Relaxed structures from a DFT study of these cases:
- the reaction Ti* + Hacnac(g) → Ti(acnac)* + H* (on O) (acnac = 4-iminopent-2-en-2-olate) at a top Ti atom (originally bonded to 5 O) on bare rutile TiO2(110)
- a top Ti atom (originally bonded to 5 O) carrying 1 acnac (the surface has 1 H on its O atoms; acnac = 4-iminopent-2-en-2-olate) on bare rutile TiO2(110)

They can include metastable forms and reference structures, such as a clean host or a free molecule. Learned potentials proposed many of the starting structures, and made any amorphous part.

A slab (C5H21NO79Ti36), relaxed in r2SCAN+rVV10 with the first 54 atoms held:
142
Lattice="10.9719 0 0 3.3121 10.4601 0 0 0 30" pbc="T T F"
H 0.693 0.504 6
H 3.074 2.247 6
H 5.455 3.991 6
H 7.835 5.734 6
H 10.216 7.477 6
H 12.597 9.221 6
H 6.201 1.511 6.433
O 2.484 1.582 6.391
O 4.865 3.325 6.391
H 8.581 3.255 6.433
H 10.962 4.998 6.433
O 7.245 5.068 6.391
H 2.371 6.741 6.433
O 9.626 6.812 6.391
H 4.751 8.485 6.433
O 12.007 8.555 6.391
H 7.132 10.228 6.433
O 3.415 10.299 6.391
O 6.676 0.872 7.001
O 9.057 2.615 7.001
O 11.438 4.358 7.001
O 2.846 6.102 7.001
O 5.227 7.845 7.001
O 7.608 9.588 7.001
Ti 0 0 8.27
Ti 5.486 0 8.27
O 9.032 0.152 8.27
O 4.321 1.591 8.27
Ti 2.381 1.743 8.27
Ti 7.867 1.743 8.27
O 11.413 1.895 8.27
O 6.701 3.335 8.27
Ti 4.761 3.487 8.27
Ti 10.247 3.487 8.27
O 2.821 3.639 8.27
O 9.082 5.078 8.27
Ti 1.656 5.23 8.27
Ti 7.142 5.23 8.27
O 5.202 5.382 8.27
O 11.463 6.821 8.27
Ti 4.037 6.973 8.27
Ti 9.523 6.973 8.27
O 7.583 7.125 8.27
O 2.871 8.565 8.27
Ti 6.417 8.717 8.27
Ti 11.903 8.717 8.27
O 9.963 8.869 8.27
O 5.252 10.308 8.27
O 6.676 0.872 9.538
O 9.057 2.615 9.538
O 11.438 4.358 9.538
O 2.846 6.102 9.538
O 5.227 7.845 9.538
O 7.608 9.588 9.538
O 0.039 0.008 10.322
O 2.376 1.717 10.316
O 4.761 3.468 10.288
O 7.16 5.226 10.292
O 9.538 6.966 10.292
O 11.937 8.719 10.292
Ti 5.936 4.327 11.422
Ti 10.762 7.861 11.42
Ti 3.515 2.56 11.48
O 7.11 2.771 11.531
O 2.418 4.192 11.541
O 9.503 4.527 11.538
O 4.808 5.928 11.54
Ti 8.344 6.1 11.459
O 11.881 6.26 11.538
O 7.195 7.67 11.545
O 9.578 9.421 11.537
Ti 13.178 9.637 11.495
O 8.632 0.705 11.55
Ti 6.684 0.859 11.598
O 4.751 1.022 11.553
O 11.015 2.458 11.573
Ti 11.447 4.352 11.593
O 3.296 7.994 11.557
O 5.683 9.738 11.583
Ti 1.202 0.863 11.655
Ti 9.06 2.613 11.687
Ti 2.858 6.096 11.662
Ti 5.234 7.835 11.662
Ti 7.616 9.579 11.673
O 4.786 3.493 12.809
O 7.157 5.219 12.831
O 9.535 6.97 12.834
O 11.904 8.688 12.817
O 2.421 1.752 12.862
O 3.314 10.434 12.871
O 6.696 0.878 13.518
O 9.022 2.656 13.519
O 11.434 4.391 13.512
O 2.857 6.091 13.526
O 5.257 7.814 13.528
O 7.649 9.56 13.533
Ti 4.755 3.466 14.587
Ti 7.159 5.208 14.615
Ti 9.528 6.978 14.617
Ti 11.912 8.689 14.593
Ti 2.345 1.7 14.849
O 11.426 1.895 14.774
Ti 10.919 0.002 14.892
O 9.007 0.103 14.874
O 4.354 1.632 14.896
Ti 7.762 1.69 14.886
O 2.904 3.641 14.92
Ti 10.347 3.569 14.859
O 2.829 8.569 14.915
O 5.255 10.332 14.886
O 6.71 3.365 14.973
O 9.071 5.095 14.966
Ti 1.711 5.25 14.989
O 5.261 5.336 14.962
O 11.439 6.845 14.966
Ti 4.077 6.952 14.973
O 7.626 7.07 14.976
Ti 6.422 8.693 14.988
O 9.994 8.815 14.956
Ti 8.766 10.434 14.99
O 11.475 4.317 16.038
O 6.69 0.86 16.059
O 9.123 2.55 16.114
O 2.872 6.11 16.08
O 5.224 7.851 16.069
O 7.598 9.593 16.083
O 10.982 0.15 16.808
H 9.568 1.982 16.756
N 2.429 1.857 16.956
H 2.954 2.716 17.096
H 2.921 8.103 17.55
C 3.944 9.961 17.754
C 2.588 1.061 17.986
C 3.194 8.809 18.336
C 5.162 10.341 18.262
H 4.571 0.883 18.677
H 13.238 9.18 18.781
C 3.658 1.406 18.985
H 3.872 2.475 18.985
H 3.773 8.286 19.094
H 5.541 9.735 19.073
H 3.406 1.085 19.994

A slab (C5H21NO79Ti36), relaxed in r2SCAN+rVV10 with the first 54 atoms held:
142
Lattice="10.9719 0 0 3.3121 10.4601 0 0 0 30" pbc="T T F"
H 0.693 0.504 6
H 3.074 2.247 6
H 5.455 3.991 6
H 7.835 5.734 6
H 10.216 7.477 6
H 12.597 9.221 6
H 6.201 1.511 6.433
O 2.484 1.582 6.391
O 4.865 3.325 6.391
H 8.581 3.255 6.433
H 10.962 4.998 6.433
O 7.245 5.068 6.391
H 2.371 6.741 6.433
O 9.626 6.812 6.391
H 4.751 8.485 6.433
O 12.007 8.555 6.391
H 7.132 10.228 6.433
O 3.415 10.299 6.391
O 6.676 0.872 7.001
O 9.057 2.615 7.001
O 11.438 4.358 7.001
O 2.846 6.102 7.001
O 5.227 7.845 7.001
O 7.608 9.588 7.001
Ti 0 0 8.27
Ti 5.486 0 8.27
O 9.032 0.152 8.27
O 4.321 1.591 8.27
Ti 2.381 1.743 8.27
Ti 7.867 1.743 8.27
O 11.413 1.895 8.27
O 6.701 3.335 8.27
Ti 4.761 3.487 8.27
Ti 10.247 3.487 8.27
O 2.821 3.639 8.27
O 9.082 5.078 8.27
Ti 1.656 5.23 8.27
Ti 7.142 5.23 8.27
O 5.202 5.382 8.27
O 11.463 6.821 8.27
Ti 4.037 6.973 8.27
Ti 9.523 6.973 8.27
O 7.583 7.125 8.27
O 2.871 8.565 8.27
Ti 6.417 8.717 8.27
Ti 11.903 8.717 8.27
O 9.963 8.869 8.27
O 5.252 10.308 8.27
O 6.676 0.872 9.538
O 9.057 2.615 9.538
O 11.438 4.358 9.538
O 2.846 6.102 9.538
O 5.227 7.845 9.538
O 7.608 9.588 9.538
O 0.036 -0.001 10.291
O 2.422 1.749 10.321
O 4.757 3.46 10.316
O 7.149 5.202 10.288
O 9.549 6.958 10.292
O 11.925 8.7 10.292
Ti 8.307 6.085 11.421
Ti 13.127 9.625 11.419
O 8.64 0.696 11.523
Ti 1.274 0.924 11.496
O 11.014 2.449 11.545
Ti 5.887 4.317 11.481
O 4.806 5.94 11.54
O 7.187 7.661 11.518
Ti 10.72 7.851 11.458
O 9.583 9.411 11.525
Ti 6.678 0.882 11.593
O 4.754 1.018 11.584
O 7.124 2.759 11.554
O 2.426 4.198 11.571
O 9.501 4.513 11.553
O 11.883 6.262 11.557
Ti 5.224 7.847 11.598
O 3.299 8.007 11.55
O 5.675 9.736 11.562
Ti 3.573 2.62 11.654
Ti 9.071 2.616 11.661
Ti 11.441 4.357 11.661
Ti 2.847 6.103 11.672
Ti 7.621 9.575 11.687
O 7.169 5.232 12.809
O 9.531 6.971 12.831
O 11.918 8.71 12.833
O 14.271 10.451 12.817
O 2.371 1.733 12.87
O 4.796 3.504 12.862
O 6.73 0.824 13.51
O 9.074 2.594 13.525
O 11.442 4.363 13.529
O 2.856 6.117 13.534
O 5.265 7.828 13.517
O 7.661 9.51 13.517
Ti 7.142 5.203 14.586
Ti 9.527 6.969 14.614
Ti 11.932 8.691 14.616
Ti 3.309 10.451 14.592
O 4.346 1.575 14.766
Ti 5.618 0.04 14.859
Ti 2.391 1.664 14.891
O 11.427 1.824 14.921
Ti 4.733 3.436 14.85
O 6.749 3.382 14.914
O 2.867 3.602 14.893
O 5.273 5.371 14.903
O 2.851 8.579 14.949
Ti 6.356 8.605 14.886
O 5.22 10.269 14.865
O 9.07 0.092 14.972
Ti 7.927 1.76 14.987
Ti 10.262 3.502 14.972
O 9.078 5.118 14.955
Ti 1.656 5.213 14.989
O 11.445 6.85 14.971
Ti 4.023 6.921 14.99
O 7.636 7.094 14.978
O 9.999 8.823 14.971
O 6.67 0.891 16.037
O 9.092 2.61 16.08
O 11.463 4.327 16.07
O 2.869 6.063 16.084
O 5.24 7.836 16.059
O 7.586 9.644 16.112
O 2.556 1.664 16.808
H 7.179 10.241 16.754
N 4.911 3.457 16.958
H 5.89 3.696 17.098
H 11.013 2.053 17.545
C 2.123 2.454 17.753
C 4.202 3.844 17.992
C 0.796 2.086 18.332
C 2.853 3.498 18.263
H 4.649 5.782 18.69
H 0.865 1.083 18.763
H 5.939 4.619 19.005
C 4.857 4.751 18.996
H 11.449 2.789 19.098
H 2.389 4.041 19.076
H 4.464 4.609 20.002

A slab (C5H21NO79Ti36), relaxed in r2SCAN+rVV10 with the first 54 atoms held:
142
Lattice="10.9719 0 0 3.3121 10.4601 0 0 0 30" pbc="T T F"
H 0.693 0.504 6
H 3.074 2.247 6
H 5.455 3.991 6
H 7.835 5.734 6
H 10.216 7.477 6
H 12.597 9.221 6
H 6.201 1.511 6.433
O 2.484 1.582 6.391
O 4.865 3.325 6.391
H 8.581 3.255 6.433
H 10.962 4.998 6.433
O 7.245 5.068 6.391
H 2.371 6.741 6.433
O 9.626 6.812 6.391
H 4.751 8.485 6.433
O 12.007 8.555 6.391
H 7.132 10.228 6.433
O 3.415 10.299 6.391
O 6.676 0.872 7.001
O 9.057 2.615 7.001
O 11.438 4.358 7.001
O 2.846 6.102 7.001
O 5.227 7.845 7.001
O 7.608 9.588 7.001
Ti 0 0 8.27
Ti 5.486 0 8.27
O 9.032 0.152 8.27
O 4.321 1.591 8.27
Ti 2.381 1.743 8.27
Ti 7.867 1.743 8.27
O 11.413 1.895 8.27
O 6.701 3.335 8.27
Ti 4.761 3.487 8.27
Ti 10.247 3.487 8.27
O 2.821 3.639 8.27
O 9.082 5.078 8.27
Ti 1.656 5.23 8.27
Ti 7.142 5.23 8.27
O 5.202 5.382 8.27
O 11.463 6.821 8.27
Ti 4.037 6.973 8.27
Ti 9.523 6.973 8.27
O 7.583 7.125 8.27
O 2.871 8.565 8.27
Ti 6.417 8.717 8.27
Ti 11.903 8.717 8.27
O 9.963 8.869 8.27
O 5.252 10.308 8.27
O 6.676 0.872 9.538
O 9.057 2.615 9.538
O 11.438 4.358 9.538
O 2.846 6.102 9.538
O 5.227 7.845 9.538
O 7.608 9.588 9.538
O 0.033 0.01 10.327
O 2.371 1.719 10.315
O 4.765 3.47 10.288
O 7.161 5.22 10.292
O 9.539 6.961 10.291
O 11.942 8.723 10.292
Ti 5.945 4.321 11.428
Ti 10.767 7.86 11.413
O 4.748 1.023 11.548
Ti 3.516 2.563 11.468
O 7.113 2.769 11.538
O 2.424 4.194 11.547
O 4.813 5.932 11.533
Ti 8.349 6.096 11.458
O 11.885 6.265 11.541
O 7.189 7.664 11.531
O 3.302 7.997 11.548
O 9.579 9.421 11.53
Ti 13.182 9.635 11.515
O 8.628 0.705 11.557
Ti 6.684 0.859 11.602
O 11.01 2.454 11.584
O 9.496 4.519 11.551
Ti 5.235 7.828 11.584
O 5.679 9.736 11.572
Ti 1.198 0.85 11.654
Ti 9.069 2.606 11.675
Ti 11.444 4.351 11.663
Ti 2.854 6.091 11.658
Ti 7.621 9.579 11.687
O 4.791 3.487 12.81
O 7.155 5.219 12.831
O 9.532 6.973 12.829
O 11.9 8.694 12.817
O 2.423 1.753 12.859
O 3.318 10.431 12.881
O 6.671 0.866 13.524
O 9.025 2.634 13.531
O 11.436 4.399 13.525
O 2.865 6.104 13.52
O 5.261 7.821 13.507
O 7.655 9.547 13.523
Ti 4.753 3.473 14.587
Ti 7.154 5.213 14.615
Ti 9.517 6.987 14.612
Ti 11.918 8.683 14.595
Ti 2.36 1.691 14.813
O 11.437 1.885 14.788
Ti 10.912 0.012 14.939
Ti 5.595 0.063 14.894
O 9.014 0.094 14.907
O 4.346 1.628 14.922
O 2.9 3.651 14.893
O 2.822 8.557 14.891
Ti 6.339 8.629 14.857
O 5.293 10.335 14.874
Ti 7.897 1.788 14.999
O 6.696 3.379 14.978
Ti 10.269 3.499 14.982
O 9.063 5.122 14.973
Ti 1.656 5.215 14.975
O 5.249 5.344 14.955
Ti 4.016 6.922 14.97
O 11.427 6.851 14.965
O 7.612 7.09 14.956
O 9.981 8.828 14.953
O 5.217 7.869 16.033
O 6.683 0.872 16.064
O 9.107 2.589 16.074
O 11.479 4.322 16.069
O 2.851 6.099 16.077
O 7.607 9.582 16.12
O 0.126 0.02 16.808
H 7.177 10.031 16.857
N 2.374 1.982 16.961
H 2.687 2.945 17.056
H 3.189 8.025 17.656
C 4.069 9.961 17.818
C 2.4 1.376 18.111
C 1.866 0.078 18.39
C 3.419 8.761 18.426
H 13.444 9.074 18.876
H 3.409 3.053 19.026
H 4.045 8.304 19.189
C 3.02 2.072 19.294
H 5.522 10.078 19.308
H 3.841 1.465 19.684
H 2.29 2.179 20.098

A slab (C5H21NO79Ti36), relaxed in r2SCAN+rVV10 with the first 54 atoms held:
142
Lattice="10.9719 0 0 3.3121 10.4601 0 0 0 30" pbc="T T F"
H 0.693 0.504 6
H 3.074 2.247 6
H 5.455 3.991 6
H 7.835 5.734 6
H 10.216 7.477 6
H 12.597 9.221 6
H 6.201 1.511 6.433
O 2.484 1.582 6.391
O 4.865 3.325 6.391
H 8.581 3.255 6.433
H 10.962 4.998 6.433
O 7.245 5.068 6.391
H 2.371 6.741 6.433
O 9.626 6.812 6.391
H 4.751 8.485 6.433
O 12.007 8.555 6.391
H 7.132 10.228 6.433
O 3.415 10.299 6.391
O 6.676 0.872 7.001
O 9.057 2.615 7.001
O 11.438 4.358 7.001
O 2.846 6.102 7.001
O 5.227 7.845 7.001
O 7.608 9.588 7.001
Ti 0 0 8.27
Ti 5.486 0 8.27
O 9.032 0.152 8.27
O 4.321 1.591 8.27
Ti 2.381 1.743 8.27
Ti 7.867 1.743 8.27
O 11.413 1.895 8.27
O 6.701 3.335 8.27
Ti 4.761 3.487 8.27
Ti 10.247 3.487 8.27
O 2.821 3.639 8.27
O 9.082 5.078 8.27
Ti 1.656 5.23 8.27
Ti 7.142 5.23 8.27
O 5.202 5.382 8.27
O 11.463 6.821 8.27
Ti 4.037 6.973 8.27
Ti 9.523 6.973 8.27
O 7.583 7.125 8.27
O 2.871 8.565 8.27
Ti 6.417 8.717 8.27
Ti 11.903 8.717 8.27
O 9.963 8.869 8.27
O 5.252 10.308 8.27
O 6.676 0.872 9.538
O 9.057 2.615 9.538
O 11.438 4.358 9.538
O 2.846 6.102 9.538
O 5.227 7.845 9.538
O 7.608 9.588 9.538
O 0.048 0.01 10.316
O 2.374 1.721 10.326
O 4.762 3.465 10.291
O 7.166 5.223 10.292
O 9.54 6.957 10.292
O 11.94 8.714 10.285
Ti 5.926 4.338 11.415
Ti 10.751 7.878 11.419
O 8.638 0.71 11.531
O 4.742 1.016 11.548
Ti 3.502 2.571 11.502
O 7.123 2.775 11.536
O 4.811 5.926 11.539
Ti 8.333 6.117 11.462
O 7.197 7.671 11.532
O 9.569 9.412 11.521
Ti 13.181 9.64 11.472
O 11.008 2.453 11.574
Ti 9.057 2.619 11.593
O 2.422 4.192 11.555
O 9.495 4.515 11.551
O 11.884 6.264 11.551
O 3.3 7.995 11.561
Ti 7.602 9.602 11.58
O 5.685 9.734 11.58
Ti 1.195 0.898 11.671
Ti 6.69 0.865 11.673
Ti 11.437 4.374 11.676
Ti 2.854 6.096 11.666
Ti 5.23 7.842 11.674
O 4.806 3.484 12.813
O 7.159 5.226 12.833
O 9.538 6.975 12.834
O 11.893 8.718 12.803
O 2.416 1.749 12.879
O 14.271 10.435 12.864
O 6.69 0.862 13.516
O 9.037 2.609 13.515
O 11.434 4.386 13.53
O 2.862 6.09 13.529
O 5.27 7.803 13.53
O 7.655 9.551 13.51
Ti 4.815 3.454 14.589
Ti 7.164 5.218 14.615
Ti 9.541 6.975 14.618
Ti 11.928 8.728 14.578
O 11.425 1.866 14.797
Ti 8.71 10.388 14.842
O 4.363 1.626 14.894
Ti 2.375 1.834 14.93
Ti 7.992 1.786 14.877
O 2.915 3.651 14.893
O 2.829 8.548 14.875
O 5.248 10.303 14.858
Ti 3.412 10.438 14.851
O 9.001 0.081 14.965
O 6.714 3.351 14.952
Ti 10.299 3.51 14.986
O 9.08 5.112 14.966
Ti 1.671 5.264 14.996
O 5.267 5.329 14.964
Ti 4.047 6.939 14.987
O 11.438 6.854 14.973
O 7.627 7.07 14.978
Ti 6.405 8.663 14.99
O 9.995 8.83 14.977
O 9.096 2.579 16.046
O 7.615 9.596 16.037
O 6.66 0.884 16.134
O 11.492 4.317 16.071
O 2.862 6.103 16.088
O 5.217 7.846 16.08
H 7.048 0.323 16.811
O 2.317 1.678 16.803
N 14.227 10.375 16.962
H 13.259 10.095 17.088
H 4.789 1.392 17.584
C 2.726 0.92 17.773
C 3.964 9.979 17.993
C 5.301 10.344 18.291
C 4.036 1.315 18.371
H 3.479 8.017 18.597
H 3.93 2.306 18.822
C 3.313 9.035 18.966
H 13.208 9.197 19.012
H 4.368 0.609 19.129
H 5.754 9.817 19.12
H 3.733 9.11 19.967
